Relaxed structures: In0.125Ga0.875As/Al0.75Ga0.25As0.875Sb0.125 on GaAs(001)

Each layer is strained to the substrate's lattice, and an alloy is one quasirandom cell.

Bulk Al0.75Ga0.25As0.875Sb0.125, strained in its (001) plane (12 Al, 14 As, 4 Ga and 2 Sb atoms), relaxed in r2SCAN+rVV10:
32
Lattice="7.9917 0 0 0 7.9917 0 0 0 11.5851" pbc="T T T"
Al 0.091 3.98 0.613
Al 3.893 3.995 0.638
Al 0.008 0.017 0.693
Ga 3.99 7.99 0.716
As 1.982 0.02 2.145
As 6.013 0.032 2.138
As 1.978 3.97 2.15
Sb 6.001 3.98 2.15
Al 1.904 5.994 3.53
Al 1.996 1.99 3.627
Al 6.105 6.103 3.62
Al 5.992 1.905 3.715
As 0.021 1.982 5.098
As 3.975 1.978 5.108
As 0.032 6.009 5.104
Sb 3.982 6.006 5.092
Al 0.014 0.004 6.54
Al 0 3.992 6.521
Ga 3.979 0.075 6.626
Ga 3.997 3.913 6.602
As 1.974 0.019 7.993
As 6.013 0.014 7.993
As 1.979 3.979 7.992
As 6.013 3.981 7.994
Al 1.988 1.983 9.415
Al 6.004 1.996 9.429
Ga 1.999 6.011 9.389
Al 5.991 5.995 9.408
As 0.013 1.978 10.827
As 3.982 1.981 10.833
As 0.011 6.012 10.832
As 3.982 6.008 10.831

A superlattice of the two layers (19 Al, 44 As, 25 Ga, 4 In and 4 Sb atoms), relaxed in r2SCAN:
96
Lattice="7.9917 0 0 0 7.9917 0 0 0 34.6446" pbc="T T T"
Ga 0.029 4.007 0.67
In 0.054 7.98 0.712
Ga 3.937 0.061 0.81
Ga 3.98 3.932 0.761
As 6.023 4.07 2.086
As 1.983 3.979 2.189
As 5.924 7.913 2.176
As 2.061 0.025 2.331
Ga 2.011 5.967 3.647
Ga 5.982 5.973 3.62
Ga 1.992 2.034 3.693
In 6.011 2.018 3.653
As 4.003 5.975 5.068
As 7.987 5.989 5.052
As 0.086 2.004 5.183
As 3.919 2.013 5.157
Ga 0.014 4.025 6.527
Ga 3.987 4.013 6.512
Ga 0.016 7.965 6.521
Ga 3.984 7.973 6.507
As 2.017 4.016 7.925
As 5.98 4.002 7.901
As 2.004 7.977 7.945
As 5.992 7.989 7.921
Ga 2.016 2.015 9.331
Ga 5.979 2.016 9.323
Ga 2.016 5.983 9.336
Ga 5.976 5.98 9.326
As 7.99 2.093 10.7
As 0.007 5.908 10.681
As 4.002 2.001 10.78
As 3.988 5.994 10.759
Ga 0.019 4.016 12.192
Ga 3.987 4.014 12.189
In 0.005 7.985 12.195
Ga 3.992 7.977 12.183
As 2.009 4.001 13.646
As 5.994 4.091 13.574
As 2.098 0.001 13.692
As 5.893 7.902 13.668
Ga 2.04 1.994 15.072
In 5.966 2.027 15.123
Ga 2.016 6.003 15.081
Ga 5.971 5.974 15.124
As 0.124 1.977 16.548
As 0.019 6.013 16.507
As 3.882 2 16.645
As 3.969 5.987 16.555
Al 0.116 3.989 17.887
Al 0.026 0.008 17.967
Al 3.866 4.016 17.984
Ga 3.967 7.969 18.021
As 6.019 0.032 19.397
Sb 6.018 3.974 19.415
As 1.969 0 19.45
As 1.955 3.987 19.472
Al 1.891 5.996 20.841
Al 1.989 1.985 20.906
Al 6.115 6.103 20.876
Al 5.995 1.901 20.978
As 0.014 1.978 22.365
As 3.977 1.973 22.365
As 0.016 6.008 22.385
Sb 3.995 6.002 22.351
Al 0.006 0.005 23.799
Al 7.986 3.986 23.782
Ga 3.981 0.071 23.878
Ga 3.999 3.91 23.853
As 1.971 0.017 25.234
As 6.012 0.012 25.24
As 1.979 3.977 25.237
As 6.012 3.978 25.245
Al 1.985 1.979 26.65
Ga 1.994 6.012 26.627
Al 5.994 5.996 26.646
Al 6.005 1.99 26.663
As 3.984 1.97 28.046
As 0.009 1.974 28.057
As 0.008 6.012 28.07
As 3.983 6.016 28.051
Al 0.081 3.975 29.424
Al 3.897 3.991 29.405
Al 0.003 0.019 29.51
Ga 3.993 0 29.524
As 1.984 0.03 30.944
As 1.999 3.955 30.91
Sb 5.974 3.979 30.938
As 6.01 0.035 30.957
Al 1.927 5.975 32.269
Al 2.019 2.007 32.414
Al 6.08 6.091 32.417
Al 5.968 1.921 32.519
As 0.026 2.07 33.827
As 0.057 5.921 33.798
As 3.966 1.974 33.941
Sb 3.95 6.015 33.889
